Relaxed surfaces of TbSe2 (P21/c)

Miller indices refer to the conventional cell with roughly a = 8.3 Å, b = 4.1 Å, c = 8.2 Å, beta = 90.2°. A slab's termination, or an adsorbate's site, needn't be the most stable one. Unless it was free, the lattice is the bulk crystal's, which may come from another functional.

A (100) slab (8 Se and 4 Tb atoms), relaxed in RPBE:
12
Lattice="4.1395 0 0 0 8.3606 0 0 0 21.6114" pbc="T T F"
Se 2.965 1.088 7.587
Se 3.244 5.269 7.587
Tb 0.836 3.043 8.546
Tb 1.233 7.223 8.546
Se 0.769 0.988 10.833
Se 2.839 3.157 10.779
Se 1.301 5.168 10.833
Se 3.371 7.338 10.779
Tb 2.906 1.103 13.065
Tb 3.303 5.283 13.065
Se 0.895 3.057 14.024
Se 1.174 7.237 14.024

A (100) slab with C added as an adsorbate (1 C, 16 Se and 8 Tb atoms), relaxed in RPBE with the first 16 atoms held:
25
Lattice="8.2791 0 0 0 8.3606 0 0 0 21.6114" pbc="T T F"
Se 2.965 1.088 6.337
Se 7.105 1.088 6.337
Se 3.244 5.269 6.337
Se 7.384 5.269 6.337
Tb 0.836 3.043 7.296
Tb 4.976 3.043 7.296
Tb 1.233 7.223 7.296
Tb 5.373 7.223 7.296
Se 2.839 3.157 9.529
Se 6.978 3.157 9.529
Se 3.371 7.338 9.529
Se 7.51 7.338 9.529
Se 0.769 0.988 9.583
Se 4.909 0.988 9.583
Se 1.301 5.168 9.583
Se 5.44 5.168 9.583
Tb 7 1.13 11.837
Tb 7.414 5.172 11.828
Tb 3.257 5.255 11.823
Tb 3.067 1.219 11.872
C 1.164 6.374 12.491
Se 0.918 3.057 12.814
Se 5.222 7.292 12.784
Se 5.061 3.07 12.86
Se 0.984 8.04 13.285

A (100) slab with C added as an adsorbate (1 C, 16 Se and 8 Tb atoms), relaxed in RPBE with the first 16 atoms held:
25
Lattice="8.2791 0 0 0 8.3606 0 0 0 21.6114" pbc="T T F"
Se 2.965 1.088 6.337
Se 7.105 1.088 6.337
Se 3.244 5.269 6.337
Se 7.384 5.269 6.337
Tb 0.836 3.043 7.296
Tb 4.976 3.043 7.296
Tb 1.233 7.223 7.296
Tb 5.373 7.223 7.296
Se 2.839 3.157 9.529
Se 6.978 3.157 9.529
Se 3.371 7.338 9.529
Se 7.51 7.338 9.529
Se 0.769 0.988 9.583
Se 4.909 0.988 9.583
Se 1.301 5.168 9.583
Se 5.44 5.168 9.583
Tb 2.933 0.998 11.816
Tb 7.491 5.135 11.823
Tb 3.208 5.295 11.842
Tb 7.135 1.251 11.88
C 4.309 7.401 12.473
Se 0.909 3.061 12.849
Se 5.11 3.138 12.787
Se 1.109 7.207 12.819
Se 5.978 7.292 13.288

A (100) slab (16 Se and 8 Tb atoms), relaxed in RPBE with the first 16 atoms held:
24
Lattice="8.2791 0 0 0 8.3606 0 0 0 21.6114" pbc="T T F"
Se 2.965 1.088 6.337
Se 7.105 1.088 6.337
Se 3.244 5.269 6.337
Se 7.384 5.269 6.337
Tb 0.836 3.043 7.296
Tb 4.976 3.043 7.296
Tb 1.233 7.223 7.296
Tb 5.373 7.223 7.296
Se 2.839 3.157 9.529
Se 6.978 3.157 9.529
Se 3.371 7.338 9.529
Se 7.51 7.338 9.529
Se 0.769 0.988 9.583
Se 4.909 0.988 9.583
Se 1.301 5.168 9.583
Se 5.44 5.168 9.583
Tb 2.893 1.114 11.819
Tb 7.032 1.115 11.818
Tb 3.316 5.295 11.819
Tb 7.456 5.295 11.819
Se 0.87 3.038 12.781
Se 5.01 3.039 12.781
Se 1.201 7.217 12.781
Se 5.34 7.219 12.781
